Relaxed structures from a DFT study of interstitial C next to interstitial H in Si (Fd-3m)

They can include metastable forms and reference structures, such as a clean host or a free molecule. Learned potentials proposed many of the starting structures, and made any amorphous part.

A periodic cell (CHSi216, net moment 1 μB), relaxed in HSE06:
218
Lattice="16.3327 0 0 0 0 16.3327 0 -16.3327 0" pbc="T T T"
Si 0.676 -15.657 0.691
Si 6.137 -15.653 0.689
Si 11.547 -15.656 0.684
Si 3.411 -12.922 0.692
Si 8.882 -12.922 0.69
Si 14.28 -12.926 0.691
Si 0.678 -10.196 0.69
Si 6.146 -10.189 0.693
Si 11.571 -10.205 0.674
Si 8.851 -7.483 0.682
Si 14.29 -7.487 0.673
Si 3.411 -7.443 0.701
Si 0.676 -4.781 0.677
Si 6.128 -4.761 0.676
Si 11.568 -4.765 0.681
Si 3.406 -2.053 0.69
Si 14.28 -2.056 0.689
Si 8.846 -2.042 0.676
Si 4.774 -14.289 2.041
Si 15.644 -14.291 2.041
Si 2.043 -11.559 2.041
Si 7.514 -11.557 2.037
Si 12.921 -11.563 2.045
Si 4.776 -8.823 2.038
Si 10.213 -8.846 2.041
Si 15.648 -8.838 2.045
Si 7.487 -6.122 2.041
Si 12.93 -6.129 2.04
Si 4.768 -3.411 2.046
Si 10.205 -3.403 2.04
Si 15.645 -3.424 2.034
Si 2.042 -0.688 2.041
Si 7.494 -0.683 2.045
Si 12.911 -0.688 2.034
Si 10.218 -14.289 2.05
Si 2.042 -6.103 2.052
Si 3.407 -15.654 3.392
Si 8.864 -15.654 3.395
Si 14.272 -15.656 3.384
Si 0.678 -12.925 3.392
Si 6.149 -12.922 3.381
Si 11.564 -12.926 3.408
Si 3.411 -10.187 3.383
Si 8.86 -10.202 3.415
Si 14.282 -10.2 3.398
Si 0.678 -7.464 3.391
Si 6.131 -7.475 3.414
Si 11.571 -7.487 3.404
Si 3.406 -4.762 3.413
Si 8.847 -4.762 3.404
Si 14.288 -4.773 3.409
Si 0.676 -2.063 3.382
Si 6.131 -2.049 3.398
Si 11.562 -2.045 3.408
Si 2.042 -14.29 4.742
Si 7.518 -14.28 4.734
Si 15.647 -11.562 4.746
Si 4.787 -11.55 4.72
Si 2.052 -8.81 4.729
Si 4.77 -0.685 4.748
Si 15.627 -0.708 4.716
Si 12.919 -14.295 4.752
Si 10.215 -11.565 4.781
Si 7.492 -8.841 4.771
Si 12.929 -8.845 4.771
Si 4.768 -6.119 4.779
Si 10.207 -6.126 4.763
Si 15.65 -6.128 4.774
Si 2.036 -3.41 4.757
Si 7.488 -3.403 4.769
Si 12.923 -3.411 4.765
Si 10.206 -0.682 4.772
Si 0.654 -15.684 6.049
Si 6.178 -15.662 6.063
Si 11.569 -15.652 6.129
Si 3.43 -12.909 6.059
Si 8.847 -12.927 6.134
Si 14.271 -12.924 6.094
Si 6.126 -10.208 6.121
Si 11.581 -10.208 6.142
Si 0.667 -10.147 6.057
Si 3.405 -7.485 6.133
Si 8.852 -7.482 6.133
Si 14.29 -7.49 6.138
Si 0.68 -4.764 6.13
Si 6.126 -4.753 6.138
Si 11.564 -4.769 6.129
Si 3.406 -2.055 6.1
Si 8.844 -2.044 6.135
Si 14.286 -2.048 6.118
Si 2.049 -11.495 7.349
Si 4.821 -14.298 7.37
Si 15.605 -14.345 7.393
Si 1.995 -0.718 7.41
Si 10.21 -14.29 7.492
Si 7.47 -11.574 7.495
Si 12.95 -11.572 7.498
Si 4.761 -8.861 7.493
Si 15.654 -8.856 7.492
Si 10.209 -8.85 7.493
Si 2.042 -6.125 7.492
Si 7.484 -6.124 7.492
Si 12.925 -6.13 7.491
Si 4.757 -3.387 7.492
Si 10.204 -3.408 7.489
Si 15.643 -3.406 7.488
Si 7.48 -0.675 7.486
Si 12.928 -0.69 7.486
Si 3.296 -15.552 8.623
Si 0.788 -13.032 8.565
Si 14.287 -15.655 8.841
Si 8.843 -15.649 8.849
Si 6.099 -12.952 8.843
Si 11.578 -12.931 8.849
Si 3.382 -10.227 8.842
Si 0.683 -7.492 8.849
Si 6.121 -7.49 8.849
Si 3.401 -4.758 8.849
Si 0.676 -2.044 8.841
Si 11.565 -2.046 8.849
Si 14.38 -10.289 8.872
Si 8.842 -10.212 8.851
Si 11.584 -7.506 8.855
Si 14.286 -4.768 8.851
Si 8.827 -4.748 8.854
Si 6.053 -1.963 8.858
H 3.06 -13.268 9.116
C 2.286 -14.047 9.161
Si 7.478 -14.287 10.209
Si 12.938 -14.294 10.21
Si 15.829 -11.739 10.177
Si 4.742 -11.587 10.232
Si 10.213 -11.57 10.207
Si 2.044 -8.854 10.211
Si 12.975 -8.888 10.195
Si 7.483 -8.849 10.214
Si 4.764 -6.121 10.208
Si 10.207 -6.125 10.204
Si 15.652 -6.129 10.208
Si 2.037 -3.396 10.209
Si 7.446 -3.359 10.197
Si 12.929 -3.403 10.213
Si 10.205 -0.68 10.208
Si 15.653 -0.679 10.202
Si 4.628 -0.542 10.172
Si 1.828 -14.019 10.939
Si 11.571 -15.654 11.567
Si 6.091 -15.629 11.561
Si 14.343 -12.964 11.558
Si 8.846 -12.928 11.567
Si 0.718 -10.253 11.566
Si 6.118 -10.211 11.575
Si 11.588 -10.216 11.563
Si 3.405 -7.486 11.568
Si 8.85 -7.485 11.569
Si 14.299 -7.501 11.566
Si 0.678 -4.763 11.567
Si 6.121 -4.751 11.564
Si 11.567 -4.767 11.569
Si 3.386 -2.008 11.556
Si 8.835 -2.034 11.567
Si 14.292 -2.038 11.573
Si 0.585 -15.753 11.745
Si 3.519 -12.799 11.87
Si 10.209 -14.291 12.925
Si 7.49 -11.568 12.935
Si 12.963 -11.584 12.904
Si 15.667 -8.876 12.909
Si 4.765 -8.838 12.94
Si 10.222 -8.848 12.921
Si 2.042 -6.124 12.925
Si 7.49 -6.114 12.923
Si 12.933 -6.134 12.923
Si 4.757 -3.381 12.912
Si 10.2 -3.402 12.924
Si 15.653 -3.404 12.934
Si 7.463 -0.67 12.914
Si 12.927 -0.678 12.938
Si 4.838 -14.3 13.046
Si 15.601 -14.31 13.022
Si 2.048 -0.729 13.006
Si 2.055 -11.472 13.075
Si 3.406 -15.658 14.333
Si 8.838 -15.648 14.28
Si 0.679 -12.927 14.326
Si 11.584 -12.931 14.274
Si 8.856 -10.201 14.284
Si 14.298 -10.215 14.283
Si 0.683 -7.495 14.278
Si 6.133 -7.474 14.286
Si 11.572 -7.486 14.289
Si 3.401 -4.752 14.278
Si 8.848 -4.762 14.29
Si 14.287 -4.768 14.285
Si 0.671 -2.073 14.337
Si 6.121 -2.038 14.287
Si 11.563 -2.045 14.286
Si 14.246 -15.664 14.355
Si 6.179 -12.914 14.36
Si 3.423 -10.129 14.386
Si 10.223 -11.566 15.636
Si 12.935 -8.85 15.644
Si 7.495 -8.838 15.645
Si 4.767 -6.11 15.64
Si 15.651 -6.135 15.637
Si 7.485 -3.4 15.647
Si 12.925 -3.407 15.647
Si 10.198 -0.681 15.64
Si 2.043 -14.288 15.679
Si 7.524 -14.29 15.689
Si 12.901 -14.286 15.681
Si 4.781 -11.551 15.684
Si 15.645 -11.563 15.669
Si 2.039 -8.793 15.704
Si 10.21 -6.125 15.651
Si 2.044 -3.423 15.672
Si 4.772 -0.69 15.672
Si 15.642 -0.692 15.677

A periodic cell (CHSi216, charge -1), relaxed in HSE06:
218
Lattice="16.3327 0 0 0 0 16.3327 0 -16.3327 0" pbc="T T T"
Si 0.69 -15.652 0.684
Si 11.56 -15.65 0.683
Si 6.117 -15.647 0.686
Si 3.404 -12.932 0.69
Si 8.827 -12.924 0.688
Si 14.315 -12.929 0.699
Si 0.696 -10.213 0.697
Si 6.117 -10.211 0.684
Si 11.571 -10.209 0.687
Si 3.41 -7.483 0.675
Si 8.848 -7.488 0.68
Si 14.295 -7.488 0.684
Si 0.688 -4.766 0.674
Si 6.121 -4.767 0.675
Si 11.571 -4.764 0.678
Si 3.403 -2.041 0.679
Si 8.837 -2.041 0.678
Si 14.303 -2.042 0.67
Si 10.207 -14.285 2.031
Si 12.942 -11.567 2.045
Si 10.205 -8.85 2.045
Si 15.659 -8.849 2.045
Si 2.044 -6.13 2.039
Si 7.481 -6.132 2.037
Si 12.93 -6.128 2.041
Si 4.763 -3.406 2.04
Si 10.202 -3.405 2.034
Si 15.659 -3.407 2.035
Si 2.047 -0.682 2.048
Si 7.481 -0.678 2.043
Si 12.924 -0.683 2.016
Si 4.766 -14.286 2.059
Si 15.678 -14.29 2.063
Si 2.058 -11.572 2.068
Si 7.461 -11.575 2.059
Si 4.75 -8.866 2.055
Si 3.402 -15.651 3.415
Si 8.864 -15.651 3.385
Si 14.261 -15.649 3.37
Si 0.723 -12.948 3.444
Si 6.094 -12.912 3.441
Si 11.569 -12.924 3.393
Si 8.834 -10.207 3.402
Si 14.307 -10.215 3.41
Si 0.695 -7.499 3.407
Si 6.119 -7.494 3.396
Si 11.572 -7.492 3.404
Si 3.397 -4.762 3.403
Si 8.846 -4.772 3.395
Si 14.299 -4.77 3.398
Si 0.671 -2.04 3.4
Si 6.123 -2.046 3.405
Si 11.577 -2.048 3.384
Si 3.441 -10.259 3.456
Si 7.522 -14.274 4.728
Si 10.226 -0.683 4.744
Si 15.576 -0.701 4.717
Si 2.042 -14.349 4.832
Si 12.924 -14.286 4.754
Si 10.214 -11.559 4.752
Si 15.669 -11.579 4.774
Si 2.055 -8.872 4.766
Si 7.465 -8.859 4.768
Si 12.943 -8.85 4.763
Si 4.759 -6.131 4.758
Si 10.201 -6.137 4.76
Si 15.664 -6.13 4.76
Si 2.041 -3.392 4.768
Si 7.492 -3.41 4.759
Si 12.92 -3.421 4.753
Si 4.769 -0.68 4.77
Si 4.678 -11.7 4.9
Si 0.58 -15.701 6.076
Si 6.254 -15.711 6.062
Si 11.572 -15.652 6.118
Si 8.865 -12.92 6.117
Si 14.283 -12.93 6.123
Si 0.719 -10.246 6.143
Si 6.1 -10.238 6.104
Si 11.569 -10.2 6.119
Si 3.404 -7.496 6.124
Si 8.833 -7.491 6.119
Si 14.313 -7.5 6.124
Si 0.68 -4.762 6.126
Si 6.119 -4.765 6.116
Si 11.579 -4.792 6.117
Si 8.901 -2.076 6.101
Si 14.263 -2.06 6.115
Si 3.391 -2.023 6.139
Si 3.357 -13.262 6.462
Si 1.881 -0.75 7.429
Si 10.219 -14.285 7.481
Si 15.633 -14.291 7.487
Si 2.035 -11.632 7.547
Si 12.925 -11.559 7.482
Si 7.56 -11.492 7.461
Si 4.766 -8.863 7.481
Si 15.674 -8.864 7.486
Si 10.225 -8.819 7.481
Si 2.046 -6.125 7.482
Si 7.478 -6.125 7.483
Si 12.941 -6.143 7.481
Si 4.763 -3.398 7.477
Si 10.235 -3.429 7.481
Si 15.615 -3.428 7.48
Si 7.569 -0.722 7.458
Si 12.923 -0.685 7.483
Si 5.137 -14.395 7.597
Si 2.673 -15.152 8.4
Si 8.868 -15.65 8.846
Si 14.273 -15.649 8.847
Si 11.572 -12.921 8.848
Si 3.402 -10.22 8.845
Si 14.239 -10.152 8.844
Si 0.689 -7.488 8.847
Si 6.117 -7.49 8.842
Si 11.559 -7.458 8.846
Si 3.402 -4.755 8.842
Si 8.847 -4.764 8.84
Si 14.277 -4.781 8.846
Si 6.181 -2.062 8.802
Si 11.572 -2.049 8.847
Si 0.53 -12.837 8.89
Si 6.299 -12.841 8.861
Si 8.887 -10.166 8.851
Si 0.62 -2.086 8.853
C 4.425 -15.38 9.047
H 4.477 -14.606 9.827
Si 4.937 -0.543 10.065
Si 7.559 -14.269 10.244
Si 12.922 -14.286 10.216
Si 4.769 -11.597 10.184
Si 10.227 -11.548 10.214
Si 15.545 -11.489 10.235
Si 2.047 -8.853 10.209
Si 7.478 -8.848 10.207
Si 12.907 -8.802 10.214
Si 4.761 -6.121 10.203
Si 10.192 -6.119 10.209
Si 15.667 -6.115 10.205
Si 2.052 -3.373 10.195
Si 7.499 -3.404 10.205
Si 12.923 -3.415 10.211
Si 10.219 -0.682 10.211
Si 15.618 -0.69 10.213
Si 1.758 -14.204 10.293
Si 3.434 -1.895 11.424
Si 3.364 -12.963 11.531
Si 0.577 -15.663 11.639
Si 6.22 -15.66 11.606
Si 11.572 -15.651 11.579
Si 8.897 -12.913 11.598
Si 14.256 -12.913 11.593
Si 0.669 -10.201 11.57
Si 6.117 -10.227 11.562
Si 11.573 -10.185 11.579
Si 3.403 -7.485 11.568
Si 8.83 -7.48 11.57
Si 14.303 -7.472 11.571
Si 11.563 -4.771 11.572
Si 0.7 -4.745 11.564
Si 6.116 -4.746 11.559
Si 14.274 -2.051 11.576
Si 8.858 -2.043 11.572
Si 4.75 -3.316 12.849
Si 4.763 -14.309 12.897
Si 2.039 -11.579 12.914
Si 7.489 -11.57 12.931
Si 4.763 -8.854 12.925
Si 10.196 -8.837 12.934
Si 15.659 -8.835 12.938
Si 2.048 -6.114 12.928
Si 7.471 -6.113 12.929
Si 12.934 -6.123 12.931
Si 10.21 -3.407 12.933
Si 15.657 -3.4 12.927
Si 2.048 -0.662 12.899
Si 12.925 -0.683 12.942
Si 10.236 -14.283 12.958
Si 15.591 -14.28 12.977
Si 12.915 -11.552 12.955
Si 7.535 -0.683 12.969
Si 3.414 -4.715 14.246
Si 3.403 -15.648 14.28
Si 8.869 -15.64 14.315
Si 14.26 -15.65 14.326
Si 0.678 -12.931 14.292
Si 6.112 -12.936 14.273
Si 11.576 -12.919 14.325
Si 3.396 -10.214 14.285
Si 8.84 -10.203 14.297
Si 14.3 -10.201 14.301
Si 0.689 -7.477 14.296
Si 6.119 -7.485 14.287
Si 11.57 -7.484 14.292
Si 8.841 -4.763 14.291
Si 14.296 -4.761 14.29
Si 0.697 -2.034 14.272
Si 6.122 -2.033 14.282
Si 11.564 -2.043 14.297
Si 4.759 -11.574 15.648
Si 4.756 -6.104 15.627
Si 2.045 -3.397 15.642
Si 7.475 -3.402 15.647
Si 4.761 -0.675 15.649
Si 15.665 -0.676 15.644
Si 2.047 -14.289 15.651
Si 7.475 -14.288 15.651
Si 12.928 -14.284 15.688
Si 10.195 -11.564 15.667
Si 15.664 -11.564 15.662
Si 2.045 -8.848 15.655
Si 7.477 -8.845 15.657
Si 12.93 -8.845 15.657
Si 10.206 -6.123 15.651
Si 15.654 -6.124 15.654
Si 12.934 -3.402 15.651
Si 10.21 -0.68 15.663

A periodic cell (CHSi216, charge +1), relaxed in HSE06:
218
Lattice="16.3327 0 0 0 0 16.3327 0 -16.3327 0" pbc="T T T"
Si 0.674 -15.657 0.696
Si 6.137 -15.652 0.692
Si 11.554 -15.656 0.676
Si 3.412 -12.919 0.697
Si 8.879 -12.92 0.693
Si 14.278 -12.927 0.693
Si 0.679 -10.194 0.692
Si 6.145 -10.186 0.693
Si 11.569 -10.203 0.676
Si 3.411 -7.451 0.693
Si 8.85 -7.481 0.683
Si 14.289 -7.484 0.675
Si 0.675 -4.777 0.676
Si 6.127 -4.762 0.676
Si 11.567 -4.764 0.681
Si 3.404 -2.053 0.693
Si 14.277 -2.054 0.688
Si 8.846 -2.042 0.675
Si 4.774 -14.289 2.044
Si 10.223 -14.289 2.045
Si 15.643 -14.29 2.044
Si 2.042 -11.557 2.044
Si 7.509 -11.556 2.039
Si 12.919 -11.563 2.046
Si 4.775 -8.822 2.039
Si 10.21 -8.844 2.042
Si 15.647 -8.836 2.045
Si 2.042 -6.108 2.046
Si 7.487 -6.121 2.042
Si 12.928 -6.127 2.04
Si 4.768 -3.412 2.046
Si 10.204 -3.403 2.04
Si 15.644 -3.42 2.034
Si 2.041 -0.688 2.044
Si 7.495 -0.684 2.045
Si 12.911 -0.687 2.034
Si 3.406 -15.654 3.393
Si 8.866 -15.654 3.391
Si 14.27 -15.657 3.384
Si 0.677 -12.925 3.393
Si 6.145 -12.921 3.384
Si 11.564 -12.925 3.409
Si 3.41 -10.186 3.384
Si 8.857 -10.201 3.414
Si 14.282 -10.2 3.397
Si 0.677 -7.465 3.391
Si 6.13 -7.474 3.414
Si 11.569 -7.485 3.403
Si 3.405 -4.767 3.409
Si 8.846 -4.762 3.403
Si 14.286 -4.771 3.407
Si 0.674 -2.061 3.384
Si 6.131 -2.049 3.397
Si 11.56 -2.045 3.407
Si 2.041 -14.29 4.741
Si 7.519 -14.278 4.732
Si 15.646 -11.563 4.745
Si 4.783 -11.548 4.725
Si 2.052 -8.812 4.732
Si 4.768 -0.685 4.745
Si 15.624 -0.706 4.718
Si 12.918 -14.296 4.752
Si 10.213 -11.564 4.778
Si 7.491 -8.84 4.77
Si 12.928 -8.844 4.768
Si 4.767 -6.118 4.778
Si 10.206 -6.125 4.762
Si 15.649 -6.127 4.771
Si 2.034 -3.413 4.752
Si 7.487 -3.403 4.768
Si 12.921 -3.41 4.763
Si 10.204 -0.682 4.771
Si 0.652 -15.679 6.05
Si 6.18 -15.665 6.059
Si 11.566 -15.652 6.128
Si 3.422 -12.909 6.064
Si 8.847 -12.927 6.132
Si 14.272 -12.925 6.095
Si 0.666 -10.151 6.06
Si 6.125 -10.206 6.121
Si 11.578 -10.205 6.137
Si 3.404 -7.484 6.132
Si 8.85 -7.481 6.131
Si 14.286 -7.488 6.133
Si 0.679 -4.765 6.128
Si 6.126 -4.753 6.137
Si 11.562 -4.769 6.127
Si 3.406 -2.059 6.095
Si 8.843 -2.044 6.133
Si 14.283 -2.048 6.117
Si 4.833 -14.288 7.367
Si 15.602 -14.346 7.404
Si 2.043 -11.498 7.368
Si 1.985 -0.728 7.404
Si 10.208 -14.29 7.491
Si 7.474 -11.569 7.491
Si 12.943 -11.576 7.491
Si 4.762 -8.857 7.491
Si 10.208 -8.848 7.49
Si 15.657 -8.85 7.486
Si 2.041 -6.123 7.491
Si 7.483 -6.123 7.49
Si 12.923 -6.129 7.488
Si 4.755 -3.388 7.491
Si 10.202 -3.408 7.488
Si 15.638 -3.41 7.482
Si 7.481 -0.674 7.486
Si 12.921 -0.693 7.482
Si 3.308 -15.567 8.596
Si 0.764 -13.023 8.597
Si 14.276 -15.655 8.838
Si 8.843 -15.65 8.849
Si 6.111 -12.95 8.844
Si 11.573 -12.93 8.849
Si 3.381 -10.22 8.844
Si 8.843 -10.21 8.849
Si 0.681 -7.488 8.849
Si 6.121 -7.487 8.849
Si 3.401 -4.758 8.849
Si 14.284 -4.77 8.848
Si 0.676 -2.055 8.838
Si 11.561 -2.047 8.848
Si 14.366 -10.276 8.854
Si 11.583 -7.505 8.852
Si 8.826 -4.748 8.852
Si 6.055 -1.965 8.854
H 3.073 -13.259 9.101
C 2.297 -14.035 9.154
Si 7.483 -14.286 10.211
Si 12.931 -14.295 10.21
Si 15.785 -11.697 10.183
Si 4.756 -11.575 10.221
Si 10.211 -11.567 10.207
Si 12.971 -8.885 10.199
Si 2.045 -8.847 10.211
Si 7.487 -8.844 10.21
Si 4.763 -6.12 10.207
Si 10.207 -6.124 10.203
Si 15.65 -6.127 10.207
Si 2.036 -3.4 10.209
Si 7.446 -3.36 10.199
Si 12.926 -3.405 10.208
Si 10.203 -0.681 10.207
Si 15.641 -0.69 10.183
Si 4.634 -0.546 10.183
Si 2.078 -14.252 10.925
Si 11.566 -15.654 11.568
Si 6.097 -15.626 11.565
Si 8.849 -12.926 11.568
Si 14.319 -12.949 11.558
Si 0.705 -10.233 11.566
Si 6.126 -10.205 11.575
Si 11.581 -10.212 11.563
Si 3.405 -7.482 11.568
Si 8.849 -7.482 11.568
Si 14.297 -7.496 11.566
Si 0.677 -4.764 11.568
Si 11.565 -4.765 11.568
Si 6.119 -4.749 11.563
Si 3.382 -2.012 11.558
Si 8.835 -2.034 11.566
Si 14.288 -2.043 11.572
Si 0.568 -15.763 11.737
Si 3.547 -12.784 11.877
Si 10.208 -14.29 12.927
Si 7.496 -11.564 12.935
Si 12.95 -11.574 12.915
Si 15.659 -8.865 12.918
Si 4.767 -8.835 12.935
Si 10.219 -8.843 12.922
Si 2.041 -6.123 12.927
Si 7.488 -6.112 12.922
Si 12.929 -6.131 12.923
Si 4.757 -3.381 12.915
Si 10.2 -3.401 12.923
Si 15.651 -3.406 12.931
Si 7.466 -0.672 12.918
Si 12.925 -0.68 12.931
Si 15.605 -14.275 13.017
Si 2.056 -0.726 13.017
Si 4.85 -14.307 13.068
Si 2.024 -11.48 13.069
Si 3.408 -15.656 14.348
Si 14.258 -15.667 14.336
Si 8.84 -15.648 14.281
Si 0.675 -12.923 14.348
Si 11.578 -12.93 14.278
Si 8.857 -10.198 14.286
Si 14.293 -10.209 14.288
Si 0.682 -7.491 14.281
Si 6.133 -7.473 14.286
Si 11.57 -7.483 14.29
Si 3.401 -4.753 14.278
Si 8.848 -4.761 14.29
Si 14.285 -4.768 14.286
Si 0.664 -2.073 14.336
Si 6.121 -2.038 14.288
Si 11.563 -2.045 14.286
Si 6.189 -12.905 14.367
Si 3.426 -10.142 14.367
Si 10.22 -11.564 15.64
Si 7.495 -8.836 15.646
Si 12.931 -8.845 15.648
Si 4.767 -6.111 15.64
Si 15.649 -6.132 15.64
Si 7.485 -3.4 15.648
Si 12.924 -3.407 15.647
Si 10.199 -0.682 15.64
Si 2.043 -14.288 15.689
Si 7.526 -14.293 15.691
Si 12.911 -14.285 15.669
Si 4.78 -11.551 15.685
Si 15.636 -11.555 15.679
Si 2.037 -8.804 15.692
Si 10.208 -6.123 15.651
Si 2.046 -3.42 15.669
Si 4.776 -0.695 15.679
Si 15.642 -0.689 15.676

A periodic cell (CHSi216, net moment 1 μB), relaxed in HSE06:
218
Lattice="16.3327 0 0 0 0 16.3327 0 -16.3327 0" pbc="T T T"
Si 0.686 -15.652 0.68
Si 6.119 -15.652 0.681
Si 11.561 -15.651 0.69
Si 3.404 -12.932 0.684
Si 8.83 -12.926 0.686
Si 14.308 -12.928 0.695
Si 0.69 -10.21 0.693
Si 6.118 -10.211 0.68
Si 11.57 -10.208 0.684
Si 3.407 -7.487 0.679
Si 8.848 -7.488 0.679
Si 14.293 -7.486 0.682
Si 0.687 -4.764 0.672
Si 6.122 -4.769 0.675
Si 11.571 -4.765 0.677
Si 3.403 -2.041 0.677
Si 8.839 -2.044 0.678
Si 14.303 -2.042 0.669
Si 4.762 -14.293 2.05
Si 10.202 -14.287 2.036
Si 12.937 -11.567 2.043
Si 10.207 -8.848 2.043
Si 15.655 -8.848 2.043
Si 2.042 -6.129 2.038
Si 7.482 -6.131 2.036
Si 12.93 -6.127 2.04
Si 4.762 -3.408 2.037
Si 10.203 -3.407 2.033
Si 15.657 -3.407 2.035
Si 2.044 -0.683 2.043
Si 7.482 -0.681 2.04
Si 12.927 -0.685 2.019
Si 15.67 -14.292 2.055
Si 2.048 -11.577 2.059
Si 7.469 -11.569 2.053
Si 4.755 -8.867 2.056
Si 3.401 -15.655 3.41
Si 8.859 -15.656 3.39
Si 14.263 -15.648 3.373
Si 0.707 -12.945 3.435
Si 6.113 -12.933 3.422
Si 11.565 -12.925 3.393
Si 3.416 -10.25 3.446
Si 8.839 -10.206 3.401
Si 14.3 -10.212 3.406
Si 0.688 -7.495 3.404
Si 6.12 -7.491 3.396
Si 11.571 -7.49 3.402
Si 3.398 -4.764 3.401
Si 8.846 -4.772 3.395
Si 14.297 -4.769 3.396
Si 6.125 -2.051 3.399
Si 0.673 -2.04 3.399
Si 11.577 -2.049 3.383
Si 7.517 -14.285 4.743
Si 10.227 -0.685 4.743
Si 15.588 -0.693 4.718
Si 2.053 -14.325 4.814
Si 12.92 -14.287 4.752
Si 10.213 -11.561 4.753
Si 15.66 -11.576 4.77
Si 2.045 -8.863 4.771
Si 7.473 -8.852 4.761
Si 12.938 -8.848 4.762
Si 4.76 -6.13 4.757
Si 10.202 -6.135 4.759
Si 15.659 -6.129 4.759
Si 2.038 -3.399 4.764
Si 7.492 -3.41 4.757
Si 12.922 -3.417 4.751
Si 4.77 -0.684 4.759
Si 4.739 -11.65 4.851
Si 0.589 -15.671 6.073
Si 6.218 -15.707 6.076
Si 11.57 -15.652 6.116
Si 8.865 -12.923 6.119
Si 14.274 -12.925 6.117
Si 0.702 -10.237 6.139
Si 6.119 -10.218 6.126
Si 11.566 -10.2 6.119
Si 3.403 -7.491 6.124
Si 8.837 -7.489 6.122
Si 14.306 -7.496 6.122
Si 0.677 -4.765 6.125
Si 6.123 -4.768 6.114
Si 11.577 -4.786 6.116
Si 8.895 -2.07 6.099
Si 14.267 -2.053 6.114
Si 3.409 -2.04 6.125
Si 3.434 -13.101 6.3
Si 1.865 -0.782 7.39
Si 10.219 -14.287 7.482
Si 15.617 -14.289 7.484
Si 2.045 -11.615 7.523
Si 12.921 -11.557 7.483
Si 7.554 -11.508 7.471
Si 4.762 -8.853 7.487
Si 15.665 -8.857 7.487
Si 10.22 -8.826 7.482
Si 2.044 -6.124 7.483
Si 7.481 -6.126 7.484
Si 12.934 -6.142 7.481
Si 4.77 -3.406 7.481
Si 10.229 -3.424 7.481
Si 15.606 -3.435 7.475
Si 7.562 -0.713 7.458
Si 12.92 -0.686 7.481
Si 5.046 -14.394 7.592
Si 2.672 -15.381 8.632
Si 8.869 -15.651 8.846
Si 14.265 -15.65 8.847
Si 11.57 -12.92 8.848
Si 3.4 -10.215 8.849
Si 14.24 -10.155 8.843
Si 0.686 -7.486 8.846
Si 6.119 -7.486 8.846
Si 11.558 -7.465 8.847
Si 3.402 -4.758 8.842
Si 8.854 -4.771 8.841
Si 14.271 -4.784 8.848
Si 6.201 -2.08 8.8
Si 11.57 -2.049 8.846
Si 6.262 -12.857 8.853
Si 0.536 -12.833 8.859
Si 8.882 -10.171 8.856
Si 0.605 -2.09 8.853
C 4.45 -15.41 9.09
H 4.494 -14.63 9.864
Si 4.988 -0.581 10.101
Si 7.552 -14.271 10.235
Si 12.918 -14.283 10.215
Si 4.769 -11.588 10.187
Si 10.228 -11.548 10.215
Si 15.557 -11.49 10.227
Si 2.043 -8.848 10.21
Si 7.478 -8.847 10.209
Si 12.91 -8.805 10.215
Si 4.762 -6.119 10.205
Si 10.198 -6.124 10.211
Si 15.666 -6.113 10.206
Si 2.055 -3.37 10.19
Si 7.511 -3.417 10.21
Si 12.921 -3.414 10.21
Si 10.219 -0.683 10.211
Si 15.611 -0.687 10.21
Si 1.741 -14.161 10.324
Si 3.439 -1.904 11.432
Si 3.379 -12.948 11.546
Si 0.564 -15.661 11.643
Si 6.241 -15.66 11.626
Si 11.57 -15.651 11.579
Si 8.891 -12.911 11.591
Si 14.259 -12.912 11.586
Si 0.671 -10.199 11.569
Si 6.118 -10.222 11.565
Si 11.573 -10.184 11.58
Si 3.403 -7.483 11.568
Si 8.832 -7.48 11.572
Si 14.303 -7.472 11.571
Si 11.565 -4.772 11.573
Si 0.699 -4.742 11.561
Si 6.119 -4.749 11.562
Si 14.271 -2.052 11.576
Si 8.863 -2.046 11.574
Si 4.768 -14.313 12.904
Si 2.036 -11.573 12.922
Si 7.489 -11.569 12.931
Si 4.762 -8.851 12.926
Si 10.197 -8.837 12.936
Si 15.658 -8.836 12.937
Si 2.047 -6.112 12.925
Si 7.473 -6.115 12.931
Si 12.935 -6.123 12.932
Si 10.213 -3.41 12.936
Si 15.657 -3.399 12.925
Si 4.753 -3.324 12.857
Si 2.05 -0.658 12.895
Si 12.922 -0.682 12.941
Si 10.23 -14.284 12.953
Si 15.583 -14.276 12.984
Si 12.917 -11.551 12.951
Si 7.548 -0.691 12.982
Si 14.254 -15.652 14.329
Si 3.402 -15.649 14.282
Si 8.877 -15.641 14.323
Si 0.676 -12.93 14.295
Si 6.115 -12.935 14.274
Si 11.573 -12.919 14.318
Si 3.397 -10.21 14.288
Si 8.84 -10.203 14.297
Si 14.298 -10.2 14.3
Si 0.688 -7.475 14.294
Si 6.119 -7.485 14.288
Si 11.569 -7.483 14.292
Si 8.842 -4.764 14.292
Si 14.297 -4.761 14.289
Si 3.413 -4.721 14.251
Si 0.696 -2.032 14.268
Si 6.124 -2.036 14.285
Si 11.566 -2.045 14.298
Si 4.76 -11.574 15.646
Si 4.757 -6.109 15.632
Si 2.044 -3.396 15.64
Si 7.476 -3.405 15.648
Si 4.761 -0.678 15.647
Si 15.664 -0.677 15.642
Si 2.044 -14.289 15.65
Si 7.477 -14.289 15.651
Si 12.921 -14.283 15.686
Si 10.196 -11.564 15.664
Si 15.66 -11.563 15.66
Si 2.042 -8.847 15.654
Si 7.478 -8.844 15.656
Si 12.929 -8.844 15.655
Si 10.207 -6.124 15.651
Si 15.653 -6.123 15.653
Si 12.935 -3.404 15.651
Si 10.216 -0.683 15.668
